Relaxed structures: F-43m GaAs(111)A on P21/m Zn3Mo2O9(001)

8 cells of GaAs(111)A on 2 of Zn3Mo2O9(001), with [10-1] along [100]; the film is strained by +2.5% and −3.4% in the plane and +0.3% along its normal. The learned potential PET-MAD placed the film on the substrate, for up to three pairs of terminations. DFT then relaxed up to 6 Å on each side of the interface, with the rest of the substrate held and the rest of the film rigid, and the same atoms of each slab alone.

The interface (56 As, 56 Ga, 24 Mo, 108 O and 36 Zn atoms), relaxed in r2SCAN+rVV10:
280
Lattice="0 7.7214 0 -14.1818 0 0 0 0 57.6" pbc="T T F"
O -8.863 0.203 6.603
O -1.772 0.203 6.603
O -10.89 2.394 6.949
O -3.799 2.394 6.949
O -13.928 2.396 6.956
O -6.838 2.396 6.956
O -10.39 5.528 6.954
O -7.338 5.529 6.957
O -3.299 5.528 6.954
O -0.247 5.529 6.957
Zn -8.866 2.044 7.135
Zn -1.775 2.044 7.135
O -12.41 7.71 7.183
O -5.319 7.71 7.183
Zn -12.41 5.798 7.296
Zn -5.32 5.798 7.296
Mo -8.864 6.35 7.398
Mo -1.773 6.35 7.398
Mo -12.408 1.704 7.591
Mo -5.318 1.704 7.591
O -8.872 2.271 9.027
O -1.781 2.271 9.027
O -12.403 5.024 9.054
O -5.313 5.024 9.054
O -8.866 6.626 9.139
O -1.776 6.626 9.139
O -12.405 1.819 9.35
O -5.315 1.819 9.35
Mo -8.863 2.496 10.756
Mo -1.772 2.496 10.756
Mo -12.407 5.426 10.766
Mo -5.316 5.426 10.766
Zn -8.864 6.159 11.034
Zn -1.773 6.159 11.034
O -8.856 4.222 11.054
O -1.766 4.222 11.054
O -13.838 6.393 11.179
O -10.977 6.393 11.181
O -6.747 6.393 11.179
O -3.886 6.393 11.181
Zn -12.409 1.985 11.298
Zn -5.318 1.985 11.298
O -7.421 1.722 11.443
O -0.33 1.722 11.443
O -10.304 1.727 11.452
O -3.213 1.727 11.452
O -12.409 3.917 11.666
O -5.318 3.917 11.666
Zn -10.636 0.067 12.844
Zn -7.091 0.067 12.844
Zn -3.545 0.067 12.844
Zn 0 0.067 12.844
O -8.864 7.024 12.798
O -1.773 7.024 12.798
O -12.409 0.83 12.891
O -5.318 0.83 12.891
O -8.864 3.938 14.023
O -1.773 3.938 14.023
O -13.841 6.18 14.326
O -10.977 6.18 14.326
O -6.75 6.18 14.326
O -3.886 6.18 14.326
Zn -8.864 5.861 14.366
Zn -1.773 5.861 14.366
O -10.296 1.468 14.491
O -7.431 1.468 14.491
O -3.205 1.468 14.491
O -0.34 1.468 14.491
Zn -12.409 1.767 14.601
Zn -5.318 1.767 14.601
O -12.409 3.695 14.774
O -5.318 3.695 14.774
Mo -8.864 2.427 14.931
Mo -1.773 2.427 14.931
Mo -12.409 5.428 15.068
Mo -5.318 5.428 15.068
O -8.864 5.999 16.302
O -1.773 5.999 16.302
O -12.409 1.165 16.458
O -5.318 1.165 16.458
O -8.864 2.796 16.649
O -1.773 2.796 16.649
O -12.409 5.683 16.806
O -5.318 5.683 16.806
Mo -8.864 6.253 18.039
Mo -1.773 6.253 18.039
Mo -12.409 1.534 18.176
Mo -5.318 1.534 18.176
O -8.864 0.266 18.333
O -1.773 0.266 18.333
Zn -8.864 2.194 18.507
Zn -1.773 2.194 18.507
O -13.841 2.492 18.616
O -10.976 2.492 18.616
O -6.751 2.492 18.616
O -3.886 2.492 18.616
Zn -12.409 5.821 18.742
Zn -5.318 5.821 18.742
O -10.296 5.502 18.782
O -7.432 5.502 18.782
O -3.205 5.502 18.782
O -0.341 5.502 18.782
O -12.409 0.023 19.085
O -5.318 0.023 19.085
O -8.864 3.13 20.217
O -1.773 3.13 20.217
Zn -10.636 3.894 20.263
Zn -7.091 3.894 20.263
Zn -3.545 3.894 20.263
Zn 0 3.894 20.263
O -12.409 4.658 20.309
O -5.318 4.658 20.309
O -8.864 0.044 21.441
O -1.773 0.044 21.441
O -13.841 2.286 21.744
O -10.977 2.286 21.744
O -6.75 2.286 21.744
O -3.886 2.286 21.744
Zn -8.864 1.967 21.784
Zn -1.773 1.967 21.784
O -10.296 5.296 21.909
O -7.431 5.296 21.909
O -3.205 5.296 21.909
O -0.34 5.296 21.909
Zn -12.409 5.594 22.019
Zn -5.318 5.594 22.019
O -12.409 7.522 22.193
O -5.318 7.522 22.193
Mo -8.864 6.254 22.35
Mo -1.773 6.254 22.35
Mo -12.409 1.534 22.487
Mo -5.318 1.534 22.487
O -8.855 2.022 23.717
O -1.734 2.13 23.72
O -12.45 4.934 23.869
O -5.259 4.934 23.868
O -8.868 6.657 24.049
O -1.774 6.611 24.069
O -12.418 1.797 24.223
O -5.33 1.796 24.223
Mo -8.86 2.361 25.435
Mo -1.746 2.355 25.453
O -8.855 4.101 25.648
Mo -12.45 5.331 25.579
Mo -5.262 5.335 25.576
O -1.718 4.072 25.793
Zn -8.896 5.994 25.863
Zn -1.784 5.989 25.951
O -13.89 6.295 26.028
O -11.048 6.306 25.991
O -6.689 6.283 25.978
O -3.84 6.32 26.027
O -3.226 1.644 26.138
O -0.333 1.57 26.199
O -10.314 1.698 26.211
O -7.432 1.677 26.232
Zn -12.388 1.956 26.172
Zn -5.393 1.967 26.178
O -12.427 3.858 26.548
O -5.269 3.864 26.545
O -8.866 7.061 27.367
Zn -3.504 0.134 27.462
Zn -14.148 7.687 27.525
Zn -10.539 0.068 27.621
O -1.778 7.014 27.629
Zn -7.119 7.614 27.61
O -12.373 0.726 27.69
O -5.339 0.7 27.668
Ga -2.015 6.73 29.642
Ga -5.277 0.963 29.673
Ga -12.434 1.206 29.654
As -13.99 2.994 29.927
Ga -9.136 3.063 29.872
As -2.949 4.511 29.932
Ga -12.4 4.746 29.867
Ga -5.284 5.003 29.865
As -10.053 5.274 29.945
As -2.898 1.286 30.005
As -6.652 2.985 30.023
As -10.062 0.859 30.076
As -13.713 6.814 30.108
As -6.779 6.835 30.071
Ga -3.14 1.008 32.444
Ga -13.784 2.962 32.399
Ga -3.136 4.843 32.397
Ga -10.226 4.906 32.431
Ga -10.233 1.028 32.538
Ga -6.669 2.959 32.511
Ga -6.683 6.812 32.536
Ga -13.799 6.82 32.582
As -7.904 1.031 33.33
As -0.826 1.056 33.319
As -4.35 2.939 33.322
As -11.465 2.979 33.299
As -7.92 4.88 33.324
As -0.832 4.86 33.316
As -11.456 6.809 33.33
As -4.341 6.785 33.3
Ga -7.936 1.023 35.761
Ga -0.845 1.023 35.761
Ga -11.482 2.954 35.761
Ga -4.391 2.954 35.761
Ga -7.936 4.884 35.761
Ga -0.845 4.884 35.761
Ga -11.482 6.814 35.761
Ga -4.391 6.814 35.761
As -12.697 1.024 36.586
As -5.606 1.024 36.586
As -9.151 2.955 36.586
As -2.06 2.955 36.586
As -12.697 4.885 36.586
As -5.606 4.885 36.586
As -9.151 6.815 36.586
As -2.06 6.815 36.586
Ga -12.663 1.023 39.033
Ga -5.572 1.023 39.033
Ga -9.118 2.954 39.033
Ga -2.027 2.954 39.033
Ga -12.663 4.884 39.033
Ga -5.572 4.884 39.033
Ga -9.118 6.814 39.033
Ga -2.027 6.814 39.033
As -10.333 1.024 39.858
As -3.242 1.024 39.858
As -13.879 2.955 39.858
As -6.788 2.955 39.858
As -10.333 4.885 39.858
As -3.242 4.885 39.858
As -13.879 6.815 39.858
As -6.788 6.815 39.858
Ga -10.3 1.023 42.305
Ga -3.209 1.023 42.305
Ga -13.845 2.954 42.305
Ga -6.754 2.954 42.305
Ga -10.3 4.884 42.305
Ga -3.209 4.884 42.305
Ga -13.845 6.814 42.305
Ga -6.754 6.814 42.305
As -7.97 1.024 43.13
As -0.879 1.024 43.13
As -11.515 2.955 43.13
As -4.424 2.955 43.13
As -7.97 4.885 43.13
As -0.879 4.885 43.13
As -11.515 6.815 43.13
As -4.424 6.815 43.13
Ga -7.936 1.023 45.577
Ga -0.845 1.023 45.577
Ga -11.482 2.954 45.577
Ga -4.391 2.954 45.577
Ga -7.936 4.884 45.577
Ga -0.845 4.884 45.577
Ga -11.482 6.814 45.577
Ga -4.391 6.814 45.577
As -2.082 2.954 46.147
As -9.172 6.815 46.147
As -12.703 1.029 46.475
As -5.611 1.019 46.475
As -9.158 2.954 46.469
As -12.702 4.88 46.475
As -5.612 4.889 46.475
As -2.067 6.815 46.469
Ga -2.138 2.955 48.447
Ga -9.229 6.815 48.447
Ga -12.814 0.905 49.001
Ga -5.727 1.14 49
Ga -9.029 2.959 48.996
Ga -5.723 4.766 49.001
Ga -12.818 5.001 49
Ga -1.938 6.82 48.996
As -14.09 2.951 49.649
As -6.999 6.812 49.649
As -10.358 0.966 49.675
As -3.269 1.089 49.682
As -3.267 4.826 49.675
As -10.36 4.949 49.682
As -6.859 2.956 50.092
As -13.95 6.816 50.092
Ga -2.113 2.961 50.961
Ga -9.204 6.821 50.961

The strained slab of F-43m GaAs(111)A alone (56 As and 56 Ga atoms), relaxed in r2SCAN+rVV10:
112
Lattice="0 7.7214 0 -14.1818 0 0 0 0 34.56" pbc="T T F"
As -10.059 0.706 6.825
Ga -5.33 0.887 6.776
Ga -12.421 1.151 6.775
As -2.968 1.333 6.825
As -13.969 2.95 6.811
Ga -9.187 2.95 6.769
As -2.969 4.567 6.826
Ga -12.42 4.748 6.774
Ga -5.33 5.01 6.776
As -10.059 5.195 6.824
As -6.879 6.81 6.812
Ga -2.095 6.81 6.77
As -6.669 2.948 6.887
As -13.759 6.811 6.887
Ga -10.208 1.01 9.305
Ga -3.117 1.036 9.306
Ga -13.753 2.953 9.301
Ga -10.208 4.897 9.305
Ga -3.117 4.87 9.306
Ga -6.662 6.813 9.302
Ga -6.671 2.953 9.385
Ga -13.761 6.814 9.384
As -7.892 1.01 10.178
As -0.801 1.036 10.177
As -11.425 2.954 10.164
As -4.341 2.953 10.185
As -7.892 4.897 10.178
As -0.801 4.87 10.178
As -11.431 6.815 10.185
As -4.335 6.814 10.163
Ga -7.916 1.025 12.619
Ga -0.825 1.025 12.619
Ga -11.462 2.956 12.619
Ga -4.371 2.956 12.619
Ga -7.916 4.886 12.619
Ga -0.825 4.886 12.619
Ga -11.462 6.816 12.619
Ga -4.371 6.816 12.619
As -12.677 1.026 13.444
As -5.586 1.026 13.444
As -9.131 2.957 13.444
As -2.04 2.957 13.444
As -12.677 4.887 13.444
As -5.586 4.887 13.444
As -9.131 6.817 13.444
As -2.04 6.817 13.444
Ga -12.643 1.025 15.891
Ga -5.553 1.025 15.891
Ga -9.098 2.956 15.891
Ga -2.007 2.956 15.891
Ga -12.643 4.886 15.891
Ga -5.553 4.886 15.891
Ga -9.098 6.816 15.891
Ga -2.007 6.816 15.891
As -10.313 1.026 16.716
As -3.222 1.026 16.716
As -13.859 2.957 16.716
As -6.768 2.957 16.716
As -10.313 4.887 16.716
As -3.222 4.887 16.716
As -13.859 6.817 16.716
As -6.768 6.817 16.716
Ga -10.28 1.025 19.163
Ga -3.189 1.025 19.163
Ga -13.825 2.956 19.163
Ga -6.734 2.956 19.163
Ga -10.28 4.886 19.163
Ga -3.189 4.886 19.163
Ga -13.825 6.816 19.163
Ga -6.734 6.816 19.163
As -7.949 1.026 19.988
As -0.859 1.026 19.988
As -11.495 2.957 19.988
As -4.404 2.957 19.988
As -7.949 4.887 19.988
As -0.859 4.887 19.988
As -11.495 6.817 19.988
As -4.404 6.817 19.988
Ga -7.916 1.025 22.436
Ga -0.825 1.025 22.436
Ga -11.462 2.956 22.436
Ga -4.371 2.956 22.436
Ga -7.916 4.886 22.436
Ga -0.825 4.886 22.436
Ga -11.462 6.816 22.436
Ga -4.371 6.816 22.436
As -2.062 2.956 23.005
As -9.152 6.817 23.005
As -12.683 1.031 23.334
As -5.591 1.021 23.333
As -9.138 2.957 23.327
As -12.682 4.882 23.333
As -5.593 4.891 23.334
As -2.047 6.817 23.327
Ga -2.118 2.957 25.306
Ga -9.209 6.817 25.306
Ga -12.794 0.907 25.86
Ga -5.707 1.142 25.859
Ga -9.009 2.961 25.854
Ga -5.703 4.768 25.86
Ga -12.798 5.003 25.859
Ga -1.918 6.822 25.854
As -10.338 0.968 26.533
As -3.249 1.091 26.541
As -14.07 2.953 26.507
As -3.247 4.828 26.533
As -10.34 4.951 26.541
As -6.979 6.814 26.507
As -6.839 2.958 26.951
As -13.93 6.818 26.951
Ga -2.093 2.963 27.819
Ga -9.184 6.823 27.819

The interface (56 As, 56 Ga, 24 Mo, 108 O and 36 Zn atoms), relaxed in r2SCAN+rVV10:
280
Lattice="0 7.7214 0 -14.1818 0 0 0 0 57.6" pbc="T T F"
O -8.866 3.381 6.738
O -1.775 3.381 6.738
O -12.411 4.559 6.814
O -5.32 4.559 6.814
Zn -10.638 3.959 6.895
Zn -7.092 3.959 6.896
Zn -3.547 3.959 6.895
Zn -0.001 3.959 6.896
O -8.87 0.161 7.864
O -1.779 0.161 7.864
Zn -8.865 2.074 8.168
Zn -1.774 2.074 8.168
O -13.85 2.291 8.168
O -10.969 2.291 8.169
O -6.759 2.291 8.168
O -3.878 2.291 8.169
O -10.307 5.458 8.38
O -7.424 5.463 8.374
O -3.216 5.458 8.38
O -0.333 5.463 8.374
Zn -12.412 5.648 8.416
Zn -5.321 5.648 8.416
O -12.409 7.57 8.571
O -5.319 7.57 8.571
Mo -8.867 6.405 8.807
Mo -1.776 6.405 8.807
Mo -12.41 1.564 8.909
Mo -5.319 1.564 8.909
O -8.865 2.199 10.135
O -1.774 2.199 10.135
O -12.408 5.049 10.296
O -5.317 5.049 10.296
O -8.865 6.798 10.518
O -1.774 6.798 10.518
O -12.41 1.802 10.644
O -5.319 1.802 10.644
Mo -8.864 2.426 11.87
Mo -1.773 2.426 11.87
Mo -12.409 5.428 12.006
Mo -5.318 5.428 12.006
O -8.864 4.16 12.163
O -1.773 4.16 12.163
Zn -8.864 6.088 12.337
Zn -1.773 6.088 12.337
O -13.841 6.386 12.447
O -10.976 6.386 12.447
O -6.751 6.386 12.447
O -3.886 6.386 12.447
O -10.296 1.674 12.612
O -7.432 1.674 12.612
O -3.205 1.674 12.612
O -0.341 1.674 12.612
Zn -12.409 1.994 12.572
Zn -5.318 1.994 12.572
O -12.409 3.917 12.915
O -5.318 3.917 12.915
O -8.864 7.024 14.047
O -1.773 7.024 14.047
Zn -10.636 0.067 14.093
Zn -7.091 0.067 14.093
Zn -3.545 0.067 14.093
Zn 0 0.067 14.093
O -12.409 0.83 14.139
O -5.318 0.83 14.139
O -8.864 3.938 15.271
O -1.773 3.938 15.271
Zn -8.864 5.861 15.614
Zn -1.773 5.861 15.614
O -13.841 6.18 15.575
O -10.977 6.18 15.575
O -6.75 6.18 15.575
O -3.886 6.18 15.575
O -10.296 1.468 15.74
O -7.431 1.468 15.74
O -3.205 1.468 15.74
O -0.34 1.468 15.74
Zn -12.409 1.767 15.849
Zn -5.318 1.767 15.849
O -12.409 3.695 16.023
O -5.318 3.695 16.023
Mo -8.864 2.427 16.18
Mo -1.773 2.427 16.18
Mo -12.409 5.428 16.317
Mo -5.318 5.428 16.317
O -8.864 5.999 17.55
O -1.773 5.999 17.55
O -12.409 1.165 17.707
O -5.318 1.165 17.707
O -8.864 2.796 17.898
O -1.773 2.796 17.898
O -12.409 5.683 18.055
O -5.318 5.683 18.055
Mo -8.864 6.253 19.288
Mo -1.773 6.253 19.288
Mo -12.409 1.534 19.425
Mo -5.318 1.534 19.425
O -8.864 0.266 19.582
O -1.773 0.266 19.582
Zn -8.864 2.194 19.756
Zn -1.773 2.194 19.756
O -13.841 2.492 19.865
O -10.976 2.492 19.865
O -6.751 2.492 19.865
O -3.886 2.492 19.865
O -10.296 5.502 20.03
O -7.432 5.502 20.03
O -3.205 5.502 20.03
O -0.341 5.502 20.03
Zn -12.409 5.821 19.991
Zn -5.318 5.821 19.991
O -12.409 0.023 20.334
O -5.318 0.023 20.334
O -8.864 3.13 21.465
O -1.773 3.13 21.465
Zn -10.636 3.894 21.512
Zn -7.091 3.894 21.512
Zn -3.545 3.894 21.512
Zn 0 3.894 21.512
O -12.409 4.658 21.558
O -5.318 4.658 21.558
O -8.864 0.044 22.69
O -1.773 0.044 22.69
O -6.672 2.248 22.866
Zn -8.834 1.959 22.994
Zn -1.731 1.956 23.004
O -13.761 2.324 22.952
O -3.837 2.263 23.044
O -7.465 5.299 23.123
O -12.255 7.62 23.054
O -10.896 2.413 23.179
O -10.32 5.316 23.202
O -0.35 5.333 23.2
Zn -12.42 5.697 23.189
O -3.213 5.312 23.272
Zn -5.33 5.559 23.288
O -5.28 7.48 23.42
Mo -8.874 6.266 23.605
Mo -12.354 1.52 23.689
Mo -5.3 1.493 23.699
Mo -1.776 6.289 23.668
O -8.507 1.948 24.886
O -1.531 2.33 24.881
O -5.612 4.883 25.123
O -12.49 5.84 25.128
O -8.818 6.681 25.315
O -12.491 1.417 25.438
O -5.399 1.734 25.434
O -1.736 6.718 25.376
Mo -8.772 2.343 26.562
Mo -1.737 2.546 26.598
O -9.095 4.068 26.62
Mo -5.426 5.231 26.824
Mo -12.386 5.503 26.825
O -12.12 3.798 26.932
O -2.044 4.262 26.881
O -4.192 6.467 26.959
O -10.182 1.477 27.116
O -3.101 1.572 27.106
Zn -9.012 5.969 27.123
Zn -12.166 1.897 27.342
Zn -2.161 6.241 27.275
Zn -5.114 1.671 27.358
O -0.263 1.887 27.448
O -7.298 1.8 27.512
O -7.034 5.748 27.509
O -10.935 6.433 27.497
O -4.884 3.717 27.609
O -13.96 5.919 27.556
Ga -0.425 1.388 29.398
Ga -7.463 1.696 29.536
Ga -11.187 6.993 29.536
Ga -0.173 5.423 29.599
Ga -4.206 3.556 29.688
Ga -7.309 5.327 29.673
As -1.816 7.173 29.673
As -12.212 1.476 29.79
As -5.091 1.274 29.881
As -1.676 3.445 29.948
As -8.923 3.554 29.878
As -8.74 7.32 29.887
As -12.085 4.821 30.074
As -4.994 5.791 30.095
Ga -12.307 1.49 32.329
Ga -8.786 3.453 32.311
Ga -1.758 7.215 32.259
Ga -5.233 1.454 32.388
Ga -1.685 3.387 32.384
Ga -12.328 5.322 32.418
Ga -5.236 5.348 32.449
Ga -8.802 7.276 32.38
As -13.586 7.278 33.13
As -2.91 1.444 33.173
As -9.997 1.511 33.176
As -13.555 3.385 33.215
As -6.47 3.396 33.192
As -10.005 5.349 33.23
As -2.909 5.309 33.224
As -6.485 7.274 33.224
Ga -10.035 1.472 35.642
Ga -2.944 1.472 35.642
Ga -13.581 3.402 35.642
Ga -6.49 3.402 35.642
Ga -10.035 5.332 35.642
Ga -2.944 5.332 35.642
Ga -13.581 7.263 35.642
Ga -6.49 7.263 35.642
As -7.705 1.473 36.467
As -0.614 1.473 36.467
As -11.25 3.403 36.467
As -4.16 3.403 36.467
As -7.705 5.333 36.467
As -0.614 5.333 36.467
As -11.25 7.264 36.467
As -4.16 7.264 36.467
Ga -7.672 1.472 38.914
Ga -0.581 1.472 38.914
Ga -11.217 3.402 38.914
Ga -4.126 3.402 38.914
Ga -7.672 5.332 38.914
Ga -0.581 5.332 38.914
Ga -11.217 7.263 38.914
Ga -4.126 7.263 38.914
As -12.432 1.473 39.739
As -5.341 1.473 39.739
As -8.887 3.403 39.739
As -1.796 3.403 39.739
As -12.432 5.333 39.739
As -5.341 5.333 39.739
As -8.887 7.264 39.739
As -1.796 7.264 39.739
Ga -12.399 1.472 42.186
Ga -5.308 1.472 42.186
Ga -8.853 3.402 42.186
Ga -1.763 3.402 42.186
Ga -12.399 5.332 42.186
Ga -5.308 5.332 42.186
Ga -8.853 7.263 42.186
Ga -1.763 7.263 42.186
As -10.069 1.473 43.011
As -2.978 1.473 43.011
As -13.614 3.403 43.011
As -6.523 3.403 43.011
As -10.069 5.333 43.011
As -2.978 5.333 43.011
As -13.614 7.264 43.011
As -6.523 7.264 43.011
Ga -10.035 1.472 45.458
Ga -2.944 1.472 45.458
Ga -13.581 3.402 45.458
Ga -6.49 3.402 45.458
Ga -10.035 5.332 45.458
Ga -2.944 5.332 45.458
Ga -13.581 7.263 45.458
Ga -6.49 7.263 45.458
As -11.271 3.403 46.028
As -4.181 7.263 46.028
As -4.166 3.403 46.35
As -11.257 7.263 46.35
As -7.712 1.477 46.356
As -0.62 1.467 46.355
As -7.711 5.328 46.355
As -0.621 5.338 46.356
Ga -11.328 3.403 48.328
Ga -4.237 7.263 48.328
Ga -7.822 1.353 48.882
Ga -0.735 1.588 48.881
Ga -4.037 3.408 48.877
Ga -0.731 5.214 48.882
Ga -7.826 5.449 48.881
Ga -11.128 7.268 48.877
As -9.099 3.4 49.53
As -2.008 7.26 49.53
As -5.366 1.414 49.556
As -12.459 1.537 49.563
As -12.457 5.275 49.556
As -5.368 5.397 49.563
As -1.868 3.404 49.973
As -8.959 7.264 49.973
Ga -11.303 3.409 50.842
Ga -4.213 7.27 50.842

The interface (56 As, 56 Ga, 24 Mo, 108 O and 36 Zn atoms), relaxed in r2SCAN+rVV10:
280
Lattice="0 7.7214 0 -14.1818 0 0 0 0 60.48" pbc="T T F"
O -8.872 1.805 7.822
O -1.781 1.805 7.822
O -12.408 5.267 7.76
O -5.317 5.267 7.76
O -8.862 4.227 9.264
O -1.771 4.227 9.264
Mo -8.865 2.444 9.379
Mo -1.774 2.444 9.379
Mo -12.408 5.644 9.398
Mo -5.318 5.644 9.398
O -13.942 6.542 9.805
O -10.874 6.542 9.805
O -6.851 6.542 9.805
O -3.783 6.542 9.805
Zn -8.864 5.953 9.975
Zn -1.774 5.953 9.975
O -10.379 1.856 10.202
O -7.347 1.854 10.196
O -3.289 1.856 10.202
O -0.256 1.854 10.196
O -12.409 4.128 10.336
O -5.318 4.128 10.336
Zn -12.41 2.271 10.44
Zn -5.319 2.271 10.44
Zn -10.625 0.105 11.507
Zn -7.106 0.112 11.505
Zn -3.534 0.105 11.507
Zn -0.015 0.112 11.505
O -8.863 7.033 11.57
O -1.772 7.033 11.57
O -12.408 0.823 11.699
O -5.317 0.823 11.699
O -8.866 3.938 12.768
O -1.775 3.938 12.768
Zn -8.865 5.869 13.134
Zn -1.774 5.869 13.134
O -13.836 6.164 13.075
O -10.98 6.163 13.073
O -6.746 6.164 13.075
O -3.89 6.163 13.073
O -10.293 1.473 13.26
O -7.434 1.477 13.255
O -3.202 1.473 13.26
O -0.343 1.477 13.255
Zn -12.409 1.754 13.4
Zn -5.318 1.754 13.4
O -12.409 3.695 13.533
O -5.318 3.695 13.533
Mo -8.864 2.427 13.69
Mo -1.773 2.427 13.69
Mo -12.409 5.428 13.826
Mo -5.318 5.428 13.826
O -8.864 5.999 15.06
O -1.773 5.999 15.06
O -12.409 1.165 15.216
O -5.318 1.165 15.216
O -8.864 2.796 15.408
O -1.773 2.796 15.408
O -12.409 5.683 15.564
O -5.318 5.683 15.564
Mo -8.864 6.253 16.798
Mo -1.773 6.253 16.798
Mo -12.409 1.534 16.934
Mo -5.318 1.534 16.934
O -8.864 0.266 17.091
O -1.773 0.266 17.091
Zn -8.864 2.194 17.265
Zn -1.773 2.194 17.265
O -13.841 2.492 17.375
O -10.976 2.492 17.375
O -6.751 2.492 17.375
O -3.886 2.492 17.375
O -10.296 5.502 17.54
O -7.432 5.502 17.54
O -3.205 5.502 17.54
O -0.341 5.502 17.54
Zn -12.409 5.821 17.5
Zn -5.318 5.821 17.5
O -12.409 0.023 17.843
O -5.318 0.023 17.843
O -8.864 3.13 18.975
O -1.773 3.13 18.975
Zn -10.636 3.894 19.021
Zn -7.091 3.894 19.021
Zn -3.545 3.894 19.021
Zn 0 3.894 19.021
O -12.409 4.658 19.068
O -5.318 4.658 19.068
O -8.864 0.044 20.2
O -1.773 0.044 20.2
Zn -8.864 1.967 20.543
Zn -1.773 1.967 20.543
O -13.841 2.286 20.503
O -10.977 2.286 20.503
O -6.75 2.286 20.503
O -3.886 2.286 20.503
O -10.296 5.296 20.668
O -7.431 5.296 20.668
O -3.205 5.296 20.668
O -0.34 5.296 20.668
Zn -12.409 5.594 20.777
Zn -5.318 5.594 20.777
O -12.409 7.522 20.951
O -5.318 7.522 20.951
Mo -8.864 6.254 21.108
Mo -1.773 6.254 21.108
Mo -12.409 1.534 21.245
Mo -5.318 1.534 21.245
O -8.864 2.105 22.479
O -1.773 2.105 22.479
O -12.409 4.992 22.635
O -5.318 4.992 22.635
O -8.864 6.623 22.826
O -1.773 6.623 22.826
O -12.409 1.789 22.983
O -5.318 1.789 22.983
Mo -8.864 2.359 24.216
Mo -1.773 2.359 24.216
O -1.737 4.116 24.355
Mo -12.409 5.361 24.353
Mo -5.318 5.361 24.353
O -8.896 4.088 24.522
Zn -8.848 6.012 24.704
Zn -1.763 6.024 24.673
O -6.744 6.334 24.758
O -3.888 6.339 24.772
O -13.808 6.365 24.785
O -3.233 1.549 24.877
O -10.318 1.58 24.883
O -7.409 1.631 24.932
O -0.341 1.572 24.925
Zn -12.462 1.947 24.858
O -10.968 6.282 24.855
Zn -5.279 1.935 24.992
O -12.493 3.852 25.242
O -5.323 3.866 25.279
Zn -7.047 0.002 26.329
Zn -10.563 0.133 26.279
O -1.719 6.946 26.401
O -8.792 7.024 26.363
Zn -3.61 7.658 26.419
O -12.363 0.932 26.497
Zn -14.074 7.668 26.475
O -5.362 0.781 26.644
O -2.033 3.054 26.781
O -9.217 2.602 27.524
O -3.859 5.739 27.544
O -6.729 5.669 27.804
O -13.481 6.187 27.848
Zn -12.762 2.194 27.878
Zn -1.869 5.81 27.921
O -11.994 3.863 27.997
O -10.864 6.833 27.966
Mo -1.897 2.161 28.232
O -3.117 0.862 28.289
O -0.259 1.31 28.271
O -5.222 3.293 28.3
Zn -8.722 6.408 28.339
Mo -5.232 5.029 28.454
Mo -11.978 5.577 28.538
Zn -5.511 1.369 28.687
O -9.778 4.858 29.058
Mo -9.331 3.066 29.162
As -7.813 0.649 29.407
As -1.021 4.298 29.533
O -2.606 3.242 29.59
O -10.784 2.299 30.012
O -7.797 3.603 30.071
O -4.958 5.59 30.133
O -12.178 5.74 30.294
Ga -4.496 1.831 31.156
Ga -7.794 0.116 31.745
Ga -11.232 2.096 31.868
Ga -7.803 3.886 31.933
Ga -0.775 4.003 31.982
Ga -4.591 5.78 31.991
Ga -11.464 5.847 32.051
Ga -0.811 0.164 32.339
As -2.177 2.082 32.546
As -12.591 0.175 32.645
As -9.07 5.889 32.566
As -5.552 0.119 32.711
As -5.498 3.683 32.674
As -12.642 3.886 32.747
As -2.114 5.894 32.67
As -9.022 1.966 32.796
Ga -12.676 0.09 35.143
Ga -5.609 0.063 35.12
Ga -2.069 2 35.064
Ga -5.611 3.912 35.1
Ga -9.14 5.862 35.058
Ga -2.073 5.865 35.14
Ga -9.142 1.998 35.19
Ga -12.682 3.908 35.181
As -10.371 0.067 35.951
As -3.28 0.067 35.951
As -13.917 1.997 35.951
As -6.826 1.997 35.951
As -10.371 3.927 35.951
As -3.28 3.927 35.951
As -13.917 5.857 35.951
As -6.826 5.857 35.951
Ga -10.338 0.066 38.399
Ga -3.247 0.066 38.399
Ga -13.883 1.996 38.399
Ga -6.792 1.996 38.399
Ga -10.338 3.926 38.399
Ga -3.247 3.926 38.399
Ga -13.883 5.856 38.399
Ga -6.792 5.856 38.399
As -8.008 0.067 39.224
As -0.917 0.067 39.224
As -11.553 1.997 39.224
As -4.462 1.997 39.224
As -8.008 3.927 39.224
As -0.917 3.927 39.224
As -11.553 5.857 39.224
As -4.462 5.857 39.224
Ga -7.974 0.066 41.671
Ga -0.883 0.066 41.671
Ga -11.52 1.996 41.671
Ga -4.429 1.996 41.671
Ga -7.974 3.926 41.671
Ga -0.883 3.926 41.671
Ga -11.52 5.856 41.671
Ga -4.429 5.856 41.671
As -12.735 0.067 42.496
As -5.644 0.067 42.496
As -9.19 1.997 42.496
As -2.099 1.997 42.496
As -12.735 3.927 42.496
As -5.644 3.927 42.496
As -9.19 5.857 42.496
As -2.099 5.857 42.496
Ga -12.702 0.066 44.943
Ga -5.611 0.066 44.943
Ga -9.156 1.996 44.943
Ga -2.065 1.996 44.943
Ga -12.702 3.926 44.943
Ga -5.611 3.926 44.943
Ga -9.156 5.856 44.943
Ga -2.065 5.856 44.943
As -10.371 0.067 45.768
As -3.28 0.067 45.768
As -13.917 1.997 45.768
As -6.826 1.997 45.768
As -10.371 3.927 45.768
As -3.28 3.927 45.768
As -13.917 5.857 45.768
As -6.826 5.857 45.768
Ga -10.404 0.08 48.226
Ga -3.313 0.054 48.227
Ga -13.922 1.998 48.221
Ga -6.86 1.999 48.217
Ga -10.404 3.915 48.227
Ga -3.313 3.941 48.226
Ga -13.951 5.86 48.217
Ga -6.831 5.859 48.221
As -11.621 1.997 49.031
As -4.53 5.858 49.031
As -8.083 0.048 49.051
As -0.991 0.089 49.053
As -4.518 1.998 49.05
As -8.082 3.95 49.053
As -0.992 3.909 49.051
As -11.609 5.859 49.05
Ga -5.074 1.994 51.444
Ga -12.165 5.855 51.444
Ga -7.865 0.441 51.47
Ga -11.641 1.998 51.481
Ga -7.864 3.552 51.47
Ga -0.775 4.302 51.47
Ga -4.55 5.858 51.481
Ga -0.773 7.412 51.47
As -5.755 0.002 52.572
As -12.845 0.129 52.568
As -9.369 1.997 52.559
As -12.846 3.862 52.572
As -5.754 3.99 52.568
As -2.278 5.858 52.559
